Relaxed structures: P-43m Cu3VSe4(100) on P4mm BaTiO3(100)

2 cells of Cu3VSe4(100) on 4 of BaTiO3(100), with [011] along [010]; the film is strained by +3.0% and +1.4% in the plane and −0.9% along its normal. The learned potential PET-MAD placed the film on the substrate, for up to three pairs of terminations. DFT then relaxed up to 6 Å on each side of the interface, with the rest of the substrate held and the rest of the film rigid, and the same atoms of each slab alone.

The interface (20 Ba, 24 Cu, 60 O, 32 Se, 20 Ti and 8 V atoms), relaxed in r2SCAN+rVV10:
164
Lattice="7.9523 0 0 0 8.0758 0 0 0 56" pbc="T T F"
O 0.096 1.929 7.379
O 4.073 1.929 7.379
O 2.035 3.887 7.401
O 6.011 3.887 7.401
O 0.096 5.967 7.379
O 4.073 5.967 7.379
O 2.035 7.925 7.401
O 6.011 7.925 7.401
Ti 1.912 2.096 7.512
Ti 5.888 2.096 7.512
Ti 1.912 6.134 7.512
Ti 5.888 6.134 7.512
Ba 3.957 0.009 9.312
Ba 7.934 0.009 9.312
Ba 3.957 4.047 9.312
Ba 7.934 4.047 9.312
O 2.011 1.966 9.392
O 5.987 1.966 9.392
O 2.011 6.004 9.392
O 5.987 6.004 9.392
O 0.048 1.962 11.379
O 4.024 1.962 11.379
Ti 1.919 2.101 11.397
Ti 5.895 2.101 11.397
O 2.007 3.935 11.382
O 5.984 3.935 11.382
O 0.048 6 11.379
O 4.024 6 11.379
Ti 1.919 6.139 11.397
Ti 5.895 6.139 11.397
O 2.007 7.973 11.382
O 5.984 7.973 11.382
Ba 0 0.013 13.365
Ba 3.976 0.013 13.365
O 1.988 1.974 13.365
O 5.964 1.974 13.365
Ba 0 4.051 13.365
Ba 3.976 4.051 13.365
O 1.988 6.012 13.365
O 5.964 6.012 13.365
O 0 1.974 15.353
O 3.976 1.974 15.353
Ti 1.988 2.087 15.353
Ti 5.964 2.087 15.353
O 1.988 3.953 15.353
O 5.964 3.953 15.353
O 0 6.012 15.353
O 3.976 6.012 15.353
Ti 1.988 6.125 15.353
Ti 5.964 6.125 15.353
O 1.988 7.991 15.353
O 5.964 7.991 15.353
Ba 0 0.013 17.341
Ba 3.976 0.013 17.341
O 1.988 1.974 17.341
O 5.964 1.974 17.341
Ba 0 4.051 17.341
Ba 3.976 4.051 17.341
O 1.988 6.012 17.341
O 5.964 6.012 17.341
O 0 1.974 19.329
O 3.976 1.974 19.329
Ti 1.988 2.087 19.329
Ti 5.964 2.087 19.329
O 1.988 3.953 19.329
O 5.964 3.953 19.329
O 0 6.012 19.329
O 3.976 6.012 19.329
Ti 1.988 6.125 19.329
Ti 5.964 6.125 19.329
O 1.988 7.991 19.329
O 5.964 7.991 19.329
O 1.981 1.972 21.29
Ba 0.019 4.06 21.302
Ba 3.969 4.06 21.302
O 1.983 6.011 21.287
O 5.959 6.008 21.29
Ba 0.018 8.073 21.301
Ba 3.97 8.073 21.301
O 5.959 1.98 21.353
O 3.973 1.977 23.347
O 7.914 1.978 23.348
Ti 6.002 2.068 23.268
O 1.984 3.972 23.324
O 3.965 6.024 23.308
O 7.937 6.023 23.309
Ti 2.014 6.103 23.338
O 1.983 8.015 23.32
Ti 2.031 2.06 23.369
O 5.958 3.944 23.356
Ti 5.99 6.121 23.365
O 5.958 8.027 23.358
O 1.979 1.968 25.223
Ba 0.04 4.082 25.247
Ba 3.956 4.085 25.249
O 1.983 6.013 25.198
O 5.957 6 25.215
Ba 3.949 8.049 25.254
Ba 0.046 8.052 25.252
O 5.956 1.969 25.36
Cu 5.969 2.02 27.177
Se 4.019 2.045 28.441
Se 7.912 2.046 28.444
Se 0.091 6.084 28.37
Se 3.884 6.084 28.369
Cu 3.992 4.113 29.729
Cu 7.935 4.114 29.731
V 1.988 6.085 29.7
Cu 3.993 8.055 29.731
Cu 7.935 8.054 29.731
V 5.964 2.048 29.778
Se 5.964 0.108 31.093
Se 5.963 3.988 31.091
Se 1.988 4.155 31.054
Se 1.987 8.014 31.054
Cu 5.964 2.049 32.49
Cu 1.988 6.085 32.465
Se 4.033 2.042 33.881
Se 7.895 2.054 33.881
Se 0.057 6.08 33.881
Se 3.919 6.091 33.881
Cu 3.974 0.029 35.212
Cu 7.951 0.028 35.196
V 5.965 2.045 35.215
Cu 3.975 4.065 35.196
Cu 7.95 4.067 35.212
V 1.989 6.083 35.215
Se 5.957 3.981 36.549
Se 1.981 8.019 36.549
Se 5.968 0.112 36.551
Se 1.992 4.15 36.551
Cu 5.962 2.048 37.96
Cu 1.986 6.085 37.96
Se 4.033 2.042 39.374
Se 7.895 2.054 39.374
Se 0.057 6.08 39.374
Se 3.919 6.091 39.374
Cu 3.974 0.029 40.705
Cu 7.951 0.028 40.689
V 5.965 2.045 40.709
Cu 3.975 4.065 40.689
Cu 7.95 4.067 40.705
V 1.989 6.083 40.709
Se 5.968 0.112 42.044
Se 5.957 3.981 42.042
Se 1.992 4.15 42.044
Se 1.981 8.019 42.042
Cu 5.962 2.048 43.454
Cu 1.986 6.085 43.454
Se 4.034 2.045 44.884
Se 7.896 2.044 44.879
Se 0.055 6.081 44.86
Se 3.923 6.084 44.856
Cu 4.024 0.009 46.2
Cu 7.909 0.013 46.193
V 5.967 2.043 46.243
Cu 4.023 4.083 46.194
Cu 7.914 4.075 46.197
V 1.991 6.08 46.152
Se 1.993 4.105 47.528
Se 1.988 8.06 47.521
Se 5.967 0.159 47.571
Se 5.966 3.928 47.567
Cu 1.977 6.083 48.673

The strained slab of P-43m Cu3VSe4(100) alone (24 Cu, 32 Se and 8 V atoms), relaxed in r2SCAN+rVV10:
64
Lattice="7.9523 0 0 0 8.0758 0 0 0 34.56" pbc="T T F"
Cu 5.961 2.049 6.585
Se 3.983 2.047 7.73
Se 7.939 2.049 7.729
Se 0.101 6.086 7.682
Se 3.87 6.086 7.682
Cu 3.991 4.111 9.03
Cu 7.933 4.111 9.03
V 1.986 6.085 9.009
Cu 3.991 8.06 9.03
Cu 7.934 8.062 9.029
V 5.962 2.048 9.092
Se 5.963 0.11 10.392
Se 5.962 3.985 10.393
Se 1.986 4.147 10.369
Se 1.986 8.023 10.37
Cu 5.966 2.047 11.797
Cu 1.99 6.085 11.774
Se 4.035 2.038 13.195
Se 7.898 2.05 13.194
Se 0.059 6.076 13.195
Se 3.921 6.088 13.194
Cu 0.001 0.024 14.51
Cu 3.977 0.025 14.525
V 5.967 2.042 14.529
Cu 0 4.063 14.525
Cu 3.977 4.062 14.51
V 1.991 6.079 14.529
Se 5.971 0.108 15.865
Se 5.959 3.977 15.862
Se 1.995 4.146 15.865
Se 1.983 8.015 15.862
Cu 5.964 2.044 17.274
Cu 1.988 6.082 17.274
Se 4.035 2.038 18.688
Se 7.898 2.05 18.688
Se 0.059 6.076 18.688
Se 3.921 6.088 18.688
Cu 0.001 0.024 20.003
Cu 3.977 0.025 20.019
V 5.967 2.042 20.023
Cu 0 4.063 20.019
Cu 3.977 4.062 20.003
V 1.991 6.079 20.023
Se 5.971 0.108 21.358
Se 5.959 3.977 21.356
Se 1.995 4.146 21.358
Se 1.983 8.015 21.356
Cu 5.964 2.044 22.768
Cu 1.988 6.082 22.768
Se 4.036 2.041 24.198
Se 7.899 2.04 24.192
Se 0.057 6.077 24.174
Se 3.926 6.08 24.17
Cu 4.026 0.006 25.514
Cu 7.912 0.009 25.506
Cu 4.025 4.079 25.508
Cu 7.917 4.071 25.511
V 1.993 6.076 25.466
V 5.969 2.039 25.557
Se 1.995 4.101 26.842
Se 1.99 8.056 26.835
Se 5.97 0.155 26.885
Se 5.969 3.924 26.881
Cu 1.98 6.08 27.987

The interface (20 Ba, 24 Cu, 60 O, 32 Se, 20 Ti and 8 V atoms), relaxed in r2SCAN+rVV10:
164
Lattice="7.9523 0 0 0 8.0758 0 0 0 56" pbc="T T F"
Ba 0.01 0.02 7.541
Ba 3.986 0.02 7.541
O 1.981 1.968 7.496
O 5.957 1.968 7.496
Ba 0.01 4.058 7.541
Ba 3.986 4.058 7.541
O 1.981 6.006 7.496
O 5.957 6.006 7.496
O 3.968 1.98 9.407
O 7.944 1.98 9.407
Ti 2.004 2.074 9.389
Ti 5.98 2.074 9.389
O 1.986 3.969 9.399
O 5.962 3.969 9.399
O 3.968 6.018 9.407
O 7.944 6.018 9.407
Ti 2.004 6.112 9.389
Ti 5.98 6.112 9.389
O 1.986 8.007 9.399
O 5.962 8.007 9.399
Ba 0.004 0.014 11.446
Ba 3.98 0.014 11.446
O 1.986 1.972 11.436
O 5.962 1.972 11.436
Ba 0.004 4.052 11.446
Ba 3.98 4.052 11.446
O 1.986 6.01 11.436
O 5.962 6.01 11.436
O 0 1.974 13.407
O 3.976 1.974 13.407
Ti 1.988 2.087 13.407
Ti 5.964 2.087 13.407
O 1.988 3.953 13.407
O 5.964 3.953 13.407
O 0 6.012 13.407
O 3.976 6.012 13.407
Ti 1.988 6.125 13.407
Ti 5.964 6.125 13.407
O 1.988 7.991 13.407
O 5.964 7.991 13.407
Ba 0 0.013 15.395
Ba 3.976 0.013 15.395
O 1.988 1.974 15.395
O 5.964 1.974 15.395
Ba 0 4.051 15.395
Ba 3.976 4.051 15.395
O 1.988 6.012 15.395
O 5.964 6.012 15.395
O 0 1.974 17.383
O 3.976 1.974 17.383
Ti 1.988 2.087 17.383
Ti 5.964 2.087 17.383
O 1.988 3.953 17.383
O 5.964 3.953 17.383
O 0 6.012 17.383
O 3.976 6.012 17.383
Ti 1.988 6.125 17.383
Ti 5.964 6.125 17.383
O 1.988 7.991 17.383
O 5.964 7.991 17.383
Ba 0 0.013 19.371
Ba 3.976 0.013 19.371
O 1.988 1.974 19.371
O 5.964 1.974 19.371
Ba 0 4.051 19.371
Ba 3.976 4.051 19.371
O 1.988 6.012 19.371
O 5.964 6.012 19.371
O 0.04 6.01 21.346
Ti 1.926 6.139 21.334
Ti 5.904 6.139 21.335
O 0.041 1.971 21.359
O 4.012 1.968 21.353
Ti 1.941 2.099 21.353
Ti 5.904 2.098 21.354
O 2.004 3.943 21.354
O 5.975 3.941 21.354
O 4.016 6.009 21.364
O 2.004 7.979 21.355
O 5.976 7.981 21.354
O 1.98 6.001 23.341
O 6.001 6.003 23.337
Ba 3.968 0.018 23.437
Ba 7.947 0.051 23.39
O 2.022 1.969 23.354
O 5.976 1.969 23.352
Ba 3.958 4.035 23.412
Ba 7.935 4.018 23.39
Ti 1.908 6.138 25.209
Ti 6.06 6.141 25.206
O 0.076 1.954 25.302
Ti 1.89 2.127 25.282
Ti 5.877 2.127 25.283
O 2.003 3.916 25.328
O 5.979 3.916 25.323
O 0.012 5.963 25.317
O 3.992 5.963 25.254
O 1.99 7.908 25.324
O 6.003 7.911 25.318
O 4.058 1.942 25.356
Cu 4.001 5.86 27.083
Se 1.956 1.847 28.182
Se 6.097 1.847 28.174
Se 2.049 5.876 28.302
Se 5.967 5.878 28.287
V 0.045 1.849 29.501
Cu 2.054 3.806 29.549
Cu 5.984 3.808 29.539
Cu 2.051 7.954 29.537
Cu 5.984 7.955 29.529
V 4.014 5.88 29.627
Se 0.04 3.773 30.868
Se 4.021 3.936 30.929
Se 4.019 7.831 30.92
Se 0.041 7.998 30.86
Cu 0.043 1.846 32.282
Cu 4.021 5.888 32.32
Se 6.066 1.843 33.705
Se 1.976 1.855 33.704
Se 2.09 5.881 33.705
Se 5.952 5.893 33.704
V 0.045 1.847 35.039
Cu 2.031 3.868 35.035
Cu 6.008 3.867 35.02
V 4.022 5.885 35.039
Cu 2.032 7.905 35.02
Cu 6.007 7.906 35.035
Se 0.037 3.783 36.373
Se 4.025 3.951 36.375
Se 4.013 7.821 36.373
Se 0.049 7.989 36.375
Cu 0.042 1.849 37.784
Cu 4.019 5.887 37.784
Se 6.066 1.843 39.198
Se 1.976 1.855 39.198
Se 2.09 5.881 39.198
Se 5.952 5.893 39.198
V 0.045 1.847 40.533
Cu 2.031 3.868 40.529
Cu 6.008 3.867 40.513
V 4.022 5.885 40.533
Cu 2.032 7.905 40.513
Cu 6.007 7.906 40.529
Se 0.037 3.783 41.866
Se 4.025 3.951 41.868
Se 4.013 7.821 41.866
Se 0.049 7.989 41.868
Cu 0.042 1.849 43.278
Cu 4.019 5.887 43.278
Se 1.98 1.848 44.68
Se 6.064 1.845 44.684
Se 2.091 5.884 44.708
Se 5.953 5.883 44.702
V 0.047 1.844 45.976
Cu 2.08 3.849 46.024
Cu 5.966 3.852 46.016
Cu 2.079 7.922 46.018
Cu 5.971 7.914 46.021
V 4.023 5.882 46.067
Se 0.044 3.824 47.345
Se 4.024 3.998 47.395
Se 4.023 7.767 47.391
Se 0.049 7.944 47.352
Cu 0.034 1.847 48.497
